Relaxed surfaces of MnNb2O6 (Pbcn)

Miller indices refer to the conventional cell with roughly a = 14.4 Å, b = 5.8 Å, c = 5.1 Å. A slab's termination, or an adsorbate's site, needn't be the most stable one. Unless it was free, the lattice is the bulk crystal's, which may come from another functional.

A (010) slab (8 Mn, 16 Nb and 48 O atoms), relaxed in r2SCAN+rVV10:
72
Lattice="5.0567 0 0 0 14.3488 0 0 0 25.0934" pbc="T T F"
O 2.415 1.402 7.3
O 0.114 12.947 7.3
O 4.845 3.527 7.522
O 2.888 5.928 7.491
O 4.697 8.42 7.491
O 2.74 10.822 7.522
Mn 1.264 7.174 7.913
Nb 1.204 2.351 8.208
Nb 1.325 11.998 8.208
Mn 3.793 0 8.387
Nb 3.828 4.839 8.566
Nb 3.757 9.51 8.566
O 0.283 1.075 9.131
O 2.246 3.676 9.096
O 0.356 5.801 9.092
O 2.173 8.548 9.092
O 0.282 10.673 9.096
O 2.245 13.274 9.131
O 2.899 1.271 10.3
O 2.904 5.8 10.252
O 4.681 8.549 10.252
O 4.686 13.078 10.3
O 4.745 3.646 10.352
O 2.84 10.702 10.352
Mn 1.264 0 10.735
Nb 1.303 4.894 10.757
Nb 1.225 9.454 10.757
Nb 3.777 2.333 11.468
Mn 3.793 7.174 11.536
Nb 3.808 12.016 11.468
O 2.156 3.549 11.874
O 0.479 6.028 11.898
O 2.049 8.321 11.898
O 0.372 10.8 11.874
O 0.309 1.395 12
O 2.22 12.954 12
O 2.837 1.395 13.094
O 4.748 12.954 13.094
O 4.685 3.549 13.219
O 3.007 6.028 13.196
O 4.578 8.321 13.196
O 2.9 10.8 13.219
Nb 1.248 2.333 13.627
Mn 1.264 7.174 13.558
Nb 1.28 12.016 13.627
Nb 3.832 4.895 14.337
Nb 3.753 9.454 14.337
Mn 3.793 0 14.359
O 2.217 3.646 14.741
O 0.311 10.702 14.741
O 0.37 1.271 14.795
O 0.376 5.8 14.842
O 2.153 8.549 14.842
O 2.159 13.078 14.795
O 2.811 1.075 15.963
O 4.775 3.676 15.998
O 2.884 5.801 16.001
O 4.701 8.548 16.001
O 2.81 10.673 15.998
O 4.774 13.274 15.963
Nb 1.3 4.839 16.528
Nb 1.228 9.51 16.528
Mn 1.264 0 16.708
Nb 3.732 2.351 16.885
Nb 3.853 11.998 16.885
Mn 3.793 7.174 17.181
O 2.317 3.527 17.572
O 0.359 5.929 17.603
O 2.169 8.42 17.603
O 0.211 10.822 17.572
O 4.943 1.402 17.794
O 2.642 12.947 17.794

A (111) slab (12 Mn, 24 Nb and 72 O atoms), relaxed in r2SCAN+rVV10:
108
Lattice="7.6476 0 0 3.3435 14.8418 0 0 0 26.2203" pbc="T T F"
O 7.552 7.402 7.453
O 8.254 14.772 7.831
O 10.514 12.951 7.928
Mn 9.01 8.559 8.008
Mn 3.445 1.216 8.118
O 2.165 2.696 8.055
O 4.806 6.66 8.154
O 5.425 14.579 8.305
O 2.837 9.773 8.515
O 7.914 4.764 8.555
Nb 6.729 6.215 8.571
O 7.574 12.032 8.643
Nb 8.871 13.467 8.871
Nb 4.237 13.533 9.111
O 2.148 7.118 9.229
O 7.024 2.384 9.276
O 5.232 4.593 9.398
Nb 3.587 5.989 9.433
O 4.892 11.727 9.416
Nb 1.192 3.214 9.476
O 7.962 9.417 9.572
Nb 6.717 10.72 9.789
O 4.299 1.861 9.887
O 10.475 14.502 9.896
Nb 3.435 10.355 10.094
O 2.585 4.489 10.236
O 6.96 6.941 10.232
O 5.242 9.433 10.206
Nb 5.665 3.032 10.343
O 9.832 11.897 10.467
O 8.058 13.91 10.642
O 1.589 1.789 10.702
Mn 8.747 7.878 10.975
Mn 3.287 0.629 11.168
O 4.082 6.508 11.154
O 7.355 4.04 11.269
O 5.149 13.813 11.275
O 2.68 9.222 11.404
O 6.997 11.516 11.437
Mn 0.164 0.598 11.583
Mn 5.661 7.856 11.595
O 6.131 1.709 11.984
Nb 8.872 12.741 12.034
O 4.637 3.827 12.118
O 1.467 6.159 12.141
O 4.248 11.203 12.206
O 7.387 8.857 12.305
Nb 3.208 5.066 12.4
Nb 5.562 12.527 12.619
O 10.157 13.816 12.699
Nb 7.662 5.061 12.8
O 6.314 6.271 12.928
O 3.62 1.467 13.055
O 1.893 3.773 13.094
O 9.098 11.065 13.122
O 7.371 13.371 13.161
O 4.677 8.566 13.288
Nb 3.328 9.777 13.416
O 0.834 1.021 13.517
Nb 5.429 2.311 13.597
Nb 7.783 9.772 13.816
O 3.604 5.981 13.911
O 6.742 3.634 14.01
O 9.524 8.679 14.075
O 6.354 11.011 14.098
Nb 2.118 2.096 14.182
O 4.86 13.128 14.232
Mn 5.33 6.981 14.621
Mn 10.827 14.239 14.633
O 3.994 3.321 14.779
O 8.311 5.615 14.812
O 5.842 1.024 14.941
O 3.636 10.797 14.947
Mn 7.704 14.209 15.048
O 6.908 8.33 15.062
Mn 2.243 6.96 15.241
O 9.402 13.048 15.515
O 2.933 0.927 15.573
O 1.159 2.94 15.749
Nb 5.326 11.806 15.873
O 5.749 5.404 16.01
O 4.031 7.896 15.984
O 8.405 10.348 15.98
Nb 7.556 4.483 16.122
O 0.516 0.335 16.32
O 6.692 12.976 16.329
Nb 4.274 4.117 16.427
O 3.029 5.421 16.644
Nb 9.799 11.623 16.74
O 6.099 3.111 16.8
Nb 7.403 8.848 16.783
O 5.759 10.244 16.818
O 3.967 12.454 16.94
O 8.842 7.72 16.987
Nb 6.754 1.304 17.105
Nb 2.12 1.37 17.345
O 3.417 2.805 17.573
Nb 4.261 8.623 17.645
O 8.154 5.064 17.701
O 3.077 10.073 17.661
O 5.566 0.259 17.912
O 6.184 8.178 18.062
Mn 7.546 13.621 18.098
Mn 1.981 6.278 18.208
O 8.826 12.141 18.161
O 0.477 1.886 18.287
O 2.736 0.066 18.385
O 3.439 7.435 18.763

A (211) slab (16 Mn, 32 Nb and 96 O atoms), relaxed in r2SCAN+rVV10:
144
Lattice="7.6476 0 0 -0.9606 16.2312 0 0 0 29.2449" pbc="T T F"
O 3.229 10.195 7.386
O 3.636 7.375 7.835
O 0.501 9.405 7.898
O 2.632 4.988 8.056
Nb 2.417 8.794 8.217
Mn 4.582 11.301 8.267
O -0.186 4.349 8.406
O 0.916 7.117 8.672
O 0.477 1.429 8.825
Nb 4.216 5.787 8.921
Nb 6.919 8.477 8.969
O 6.084 12.366 9.005
O 5.476 9.621 9.076
O 4.8 4.035 9.194
Nb 1.132 5.267 9.152
O 5.945 15.243 9.158
Mn 6.582 2.742 9.272
O 5.908 6.798 9.295
O 5.156 1.238 9.567
O 3.12 14.622 9.655
Nb 0.895 0.081 9.941
Mn 3.489 2.507 9.922
O 3.487 11.859 9.915
O 2.659 9.193 9.984
O 0.497 14.201 10.244
Nb 4.545 15.768 10.231
O 1.843 3.777 10.414
O 3.151 6.18 10.39
Nb 2.267 13.099 10.507
O 2.527 0.784 10.577
O 0.832 11.75 10.625
Nb 6.702 12.798 10.614
O -0.235 8.598 10.781
Mn 4.444 10.051 10.937
O 0.331 5.801 11.084
O 7.292 0.381 11.289
O 6.951 3.32 11.364
O 5.325 13.931 11.444
Mn 1.331 9.872 11.491
Nb 6.611 6.962 11.714
O 4.832 8.044 11.688
O 6.026 11.255 11.687
O 4.186 2.765 11.885
O 5.294 5.528 12.026
Nb 1.125 3.938 12.189
O 3.848 15.914 12.153
Nb 3.407 6.866 12.26
O 2.599 13.435 12.313
O 2.008 7.973 12.491
O 3.065 10.574 12.464
Mn 3.247 0.992 12.609
Nb 5.576 3.653 12.631
O 1.517 2.295 12.818
O 2.52 5.117 12.895
O -0.112 12.945 13.019
O 0.894 15.707 13.055
Mn 0.127 0.757 13.232
Nb 4.499 14.409 13.249
O 7 7.42 13.407
O 0.363 10.082 13.355
O 6.169 2.036 13.712
O -0.213 4.486 13.669
Nb 6.635 11.23 13.65
O 4.745 12.484 13.844
Nb 1.252 14.083 13.768
O 5.898 15.259 14.015
O 4.008 6.826 14.14
O 5.236 9.949 14.096
Nb 3.457 11.011 14.183
Mn 1.086 8.253 14.346
O 4.674 4.07 14.452
O 3.076 14.694 14.53
O 3.609 1.537 14.712
O 2.011 12.161 14.79
Mn 5.599 7.979 14.896
Nb 3.228 5.22 15.059
O 1.449 6.283 15.147
O 2.677 9.406 15.102
O 0.787 0.973 15.228
O 1.94 3.748 15.398
Nb 5.433 2.149 15.474
O 0.516 14.195 15.531
Nb 0.05 5.002 15.592
O 6.898 11.746 15.574
O -0.315 8.812 15.835
O 6.322 6.15 15.887
Nb 2.186 1.823 15.993
Mn 6.558 15.475 16.01
O 5.791 0.525 16.187
O 6.797 3.287 16.223
O 4.165 11.115 16.348
O 5.168 13.937 16.425
Nb 1.109 12.579 16.611
Mn 3.438 15.239 16.633
O 3.62 5.658 16.778
O 4.677 8.258 16.751
O 4.086 2.796 16.929
Nb 3.278 9.365 16.981
O 2.837 0.318 17.089
Nb 5.56 12.293 17.053
O 1.391 10.704 17.217
O 2.499 13.466 17.357
Nb 0.074 9.269 17.527
O 0.659 4.977 17.555
O 1.852 8.188 17.555
O 1.36 2.301 17.798
Mn 5.354 6.36 17.751
O -0.266 12.911 17.879
O -0.607 15.85 17.953
O 6.354 10.43 18.159
Mn 2.241 6.181 18.305
O 6.92 7.634 18.462
Nb -0.017 3.434 18.628
O 5.853 4.482 18.617
Nb 4.418 3.132 18.735
O 4.159 15.448 18.666
O 4.842 12.454 18.828
O 3.534 10.052 18.852
Nb 2.141 0.464 19.011
O 6.188 2.03 18.999
O 3.199 4.373 19.327
O 4.027 7.038 19.259
Mn 3.196 13.724 19.32
Nb 5.79 16.15 19.301
O 3.566 1.61 19.587
O 1.529 14.994 19.675
O 0.778 9.434 19.95
O 1.885 12.197 20.049
Mn 0.103 13.49 19.97
O 0.741 0.988 20.084
Nb 5.553 10.965 20.091
O 0.601 3.866 20.237
O 1.21 6.611 20.166
Nb -0.233 7.755 20.273
Nb 2.469 10.445 20.321
O 6.208 14.803 20.417
O 5.769 9.115 20.57
O 6.872 11.882 20.836
Mn 2.103 4.931 20.975
Nb 4.268 7.438 21.025
O 4.053 11.244 21.187
O 6.185 6.828 21.345
O 3.05 8.857 21.408
O 3.456 6.037 21.856

A (110) slab (8 Mn, 16 Nb and 48 O atoms), relaxed in r2SCAN+rVV10:
72
Lattice="5.0567 0 0 0 15.4533 0 0 0 25.0738" pbc="T T F"
O 4.806 6.898 7.364
O 2.778 14.625 7.364
O 2.217 1.905 8.122
O 0.311 9.631 8.122
Nb 3.471 0.536 8.316
O 2.863 4.797 8.26
Mn 1.294 6.015 8.263
Nb 4.113 8.262 8.316
O 4.721 12.524 8.26
Mn 1.234 13.742 8.263
O 0.28 0.076 8.651
O 2.248 7.803 8.651
O 4.573 2.468 9.205
O 3.012 10.195 9.205
Nb 3.648 4.142 9.718
Nb 3.937 11.869 9.718
O 0.256 5.103 9.82
O 2.272 12.83 9.82
Nb 1.128 1.571 9.853
Nb 1.4 9.297 9.852
O 2.75 0.227 10.019
O 4.835 7.953 10.019
O 2.046 3.133 10.553
O 0.482 10.859 10.553
O 2.782 5.588 10.919
O 4.803 13.315 10.919
O 0.438 0.815 11.394
O 2.09 8.542 11.394
Nb 1.166 4.875 11.71
Mn 3.746 7.32 11.741
Nb 1.362 12.601 11.71
Mn 3.838 15.047 11.741
O 4.561 3.675 11.836
O 3.024 11.401 11.836
O 0.445 6.391 12.372
O 2.083 14.117 12.373
O 2.974 1.336 12.701
O 4.611 9.063 12.701
O 2.033 4.052 13.238
O 0.495 11.779 13.238
Mn 1.218 0.406 13.333
Mn 1.31 8.133 13.332
Nb 3.694 2.852 13.364
Nb 3.89 10.579 13.364
O 2.966 6.912 13.679
O 4.618 14.638 13.68
O 0.253 2.139 14.155
O 2.274 9.865 14.155
O 4.574 4.594 14.521
O 3.01 12.321 14.521
O 0.222 7.5 15.055
O 2.306 15.227 15.055
Nb 3.656 6.156 15.221
Nb 3.928 13.883 15.221
O 2.785 2.623 15.254
O 4.8 10.35 15.253
Nb 1.119 3.585 15.355
Nb 1.409 11.311 15.355
O 2.045 5.259 15.869
O 0.483 12.985 15.869
O 2.808 7.651 16.423
O 4.776 15.377 16.423
Mn 3.823 1.712 16.811
O 0.335 2.929 16.814
Nb 0.943 7.191 16.758
Mn 3.762 9.438 16.811
O 2.193 10.656 16.814
Nb 1.585 14.918 16.758
O 4.745 5.822 16.952
O 2.84 13.549 16.952
O 2.278 0.829 17.71
O 0.25 8.555 17.709

A (311) slab (16 Mn, 32 Nb and 96 O atoms), relaxed in r2SCAN+rVV10:
144
Lattice="7.6476 0 0 2.383 18.3141 0 0 0 26.9696" pbc="T T F"
O 9.485 15.318 7.289
O 0.447 2.259 7.949
O 2.589 6.274 7.914
O 9.386 17.955 8.125
O 7.475 5.435 8.188
O 3.629 8.624 8.181
O 6.796 14.596 8.213
O 3.078 11.484 8.278
O 6.563 17.543 8.335
O 5.245 2.062 8.735
Mn 6.676 3.598 8.694
O 3.997 17.142 8.711
O 4.758 5.025 8.839
O 8.497 8.304 8.808
Nb 2.397 9.895 8.819
O 8.07 10.845 8.782
O 4.151 14.683 8.794
Nb 2.393 15.838 8.804
Nb 0.977 0.834 8.917
Nb 4.204 6.795 8.921
Mn 7.876 13.016 8.91
Nb 5.703 15.867 8.887
Nb 1.096 6.316 9.049
Nb 5.53 0.259 9.16
Mn 3.545 3.341 9.29
Mn 4.41 12.669 9.252
O 5.877 7.759 9.453
Nb 6.847 9.51 9.491
O 2.568 1.549 9.628
O 5.402 10.6 9.686
O 9.409 14.007 9.778
O 1.835 4.588 9.969
O 8.557 16.539 10.02
O 7.354 0.94 10.289
O 3.13 6.932 10.428
O 6.31 13.061 10.355
O 2.638 9.925 10.634
O 6.969 3.9 10.823
O 5.923 15.946 10.765
O 4.805 0.135 11.017
O 7.978 6.467 11.011
O 3.675 12.498 11.184
O 4.208 3.259 11.257
O 7.342 9.246 11.277
O 3.221 15.382 11.44
Mn 4.42 10.567 11.629
Nb 2.302 13.625 11.632
Mn 3.26 1.373 11.676
Nb 1.14 4.351 11.754
O 8.542 12.237 11.817
Nb 7.841 16.728 11.832
O 4.253 18.095 11.846
O 5.289 5.945 11.896
Nb 6.572 7.417 11.887
O 4.814 8.488 12.044
O 1.53 2.624 12.068
Nb 6.753 13.234 12.112
O 8.055 14.739 12.113
Nb 5.612 3.967 12.164
Mn 1.342 10.232 12.24
Mn 0.138 1.001 12.26
Nb 4.613 16.375 12.292
Nb 3.4 7.199 12.413
O 2.537 5.383 12.679
O 6 11.479 12.727
O 9.235 17.461 12.727
O 6.163 2.179 12.906
O 1.989 8.232 12.853
O 5.337 14.245 12.96
O 6.413 16.809 13.164
O 7.461 4.614 13.288
O 3.073 10.77 13.337
O 6.957 7.544 13.632
O 2.569 13.7 13.68
O 3.616 1.504 13.804
O 4.692 4.068 14.009
O 8.041 10.082 14.116
O 3.866 16.135 14.062
O 0.795 0.853 14.241
O 4.03 6.835 14.242
O 7.493 12.931 14.29
Nb 6.63 11.115 14.555
Nb 5.417 1.939 14.676
Mn 8.687 8.081 14.729
Mn 9.892 17.313 14.708
Nb 4.418 14.347 14.805
O 1.974 3.575 14.856
Nb 3.277 5.08 14.856
O 5.216 9.826 14.924
O 8.5 15.69 14.9
O 5.777 0.219 15.122
Nb 2.189 1.586 15.136
Nb 3.458 10.897 15.081
O 4.741 12.369 15.073
O 1.488 6.077 15.151
Nb 8.89 13.963 15.214
Nb 7.727 4.688 15.336
Mn 5.61 7.746 15.339
Mn 6.77 16.941 15.292
O 6.808 2.932 15.529
O 2.688 9.068 15.691
O 5.821 15.055 15.711
O 6.355 5.816 15.784
O 2.052 11.847 15.957
O 5.224 18.179 15.952
O 3.061 14.414 16.146
O 4.107 2.367 16.203
O 7.392 8.388 16.335
O 6.9 11.382 16.54
O 3.72 5.253 16.613
O 2.676 17.374 16.679
O 1.472 1.775 16.948
O 8.195 13.726 17
O 0.621 4.306 17.19
O 4.628 7.714 17.282
O 7.462 16.765 17.34
Nb 3.183 8.804 17.477
O 4.153 10.555 17.516
Mn 5.62 5.645 17.716
Mn 6.484 14.973 17.678
Nb 4.499 18.055 17.809
Nb 8.934 11.998 17.919
Nb 5.827 11.518 18.047
Nb 4.327 2.446 18.081
Mn 2.154 5.298 18.058
Nb 7.633 8.418 18.149
O 5.272 13.289 18.13
Nb 9.053 17.48 18.051
Nb 7.637 2.476 18.164
O 5.879 3.631 18.175
O 1.96 7.468 18.187
O 1.533 10.01 18.16
O 4.784 16.252 18.233
O 6.033 1.172 18.257
Mn 3.353 14.716 18.275
O 3.467 0.771 18.634
O 6.951 6.83 18.691
O 0.644 0.359 18.843
O 3.234 3.717 18.756
O 6.401 9.689 18.788
O 2.555 12.879 18.781
O 9.583 16.055 19.02
O 7.44 12.04 19.055
O 0.544 2.995 19.679

A (310) slab (12 Mn, 24 Nb and 72 O atoms), relaxed in r2SCAN+rVV10:
108
Lattice="5.0567 0 0 0 22.4083 0 0 0 26.8483" pbc="T T F"
O 4.389 4.492 7.231
O 3.197 15.694 7.236
O 0.167 1.905 8.595
O 2.177 5.633 8.627
O 2.363 13.111 8.601
O 0.352 16.836 8.631
Nb 3.827 4.666 8.816
Nb 3.759 15.869 8.821
O 3.098 10.299 9.129
O 4.488 21.502 9.125
O 2.897 2.889 9.284
O 4.658 6.579 9.28
O 4.69 14.093 9.289
O 2.927 17.783 9.282
Nb 3.956 0.861 9.427
Mn 3.753 8.381 9.389
Nb 3.631 12.067 9.434
Mn 3.833 19.584 9.386
O 2.083 0.55 9.935
O 0.446 11.755 9.942
O 0.391 4.192 10.085
O 1.906 8 10.119
O 2.138 15.397 10.09
O 0.622 19.204 10.121
Nb 1.28 6.261 10.203
Nb 1.249 17.466 10.208
Nb 1.292 2.485 10.287
Nb 1.237 13.69 10.293
Mn 1.317 9.995 10.528
Mn 1.212 21.199 10.525
O 4.718 1.323 11.062
O 2.894 5.325 11.077
O 4.601 9.024 11.118
O 2.869 12.528 11.069
O 4.691 16.529 11.081
O 2.984 20.226 11.115
O 2.019 2.531 11.982
O 0.51 13.735 11.989
O 0.452 6.277 12.061
O 2.076 17.48 12.065
O 2.229 10.049 12.35
O 0.3 21.252 12.346
Nb 3.86 5.272 12.705
Nb 3.725 16.477 12.709
Nb 3.859 9.153 12.806
Nb 3.726 20.356 12.803
Mn 3.739 1.652 12.933
O 4.583 3.617 12.866
Mn 3.847 12.857 12.94
O 3.003 14.821 12.872
O 2.992 7.411 12.996
O 4.592 18.614 12.998
O 4.775 10.962 13.071
O 2.81 22.166 13.066
O 2.247 5.023 13.778
O 0.282 16.228 13.782
Mn 1.318 3.128 13.908
O 0.464 8.575 13.852
Mn 1.211 14.334 13.915
O 2.064 19.78 13.85
O 0.474 1.165 13.976
Nb 1.331 6.832 14.043
O 2.054 12.369 13.982
Nb 1.198 18.038 14.045
Nb 1.332 10.713 14.143
Nb 1.197 21.917 14.139
O 4.757 5.937 14.499
O 2.828 17.142 14.502
O 2.98 9.709 14.787
O 4.605 20.914 14.783
O 3.038 2.25 14.86
O 4.548 13.455 14.866
O 2.073 6.961 15.73
O 0.456 18.167 15.733
O 0.34 3.457 15.78
O 0.366 10.66 15.772
O 2.19 14.663 15.786
O 2.162 21.865 15.768
Mn 3.845 5.991 16.32
Mn 3.741 17.195 16.323
Nb 3.765 2.296 16.555
Nb 3.808 9.724 16.645
Nb 3.821 13.501 16.562
Nb 3.777 20.928 16.641
O 4.434 7.985 16.729
O 3.15 19.19 16.727
O 4.666 0.589 16.758
O 2.92 11.793 16.764
O 2.974 4.231 16.907
O 4.612 15.435 16.913
Nb 1.102 3.919 17.415
Nb 1.427 15.124 17.421
Mn 1.224 7.604 17.46
Mn 1.305 18.81 17.462
O 2.161 1.892 17.559
O 2.129 9.406 17.568
O 0.369 13.096 17.564
O 0.399 20.611 17.566
O 0.57 5.686 17.719
O 1.959 16.892 17.723
Nb 1.231 0.116 18.027
Nb 1.298 11.32 18.032
O 4.891 2.875 18.247
O 4.706 10.353 18.222
O 2.88 21.558 18.217
O 2.695 14.08 18.253
O 0.668 0.291 19.612
O 1.861 11.494 19.617
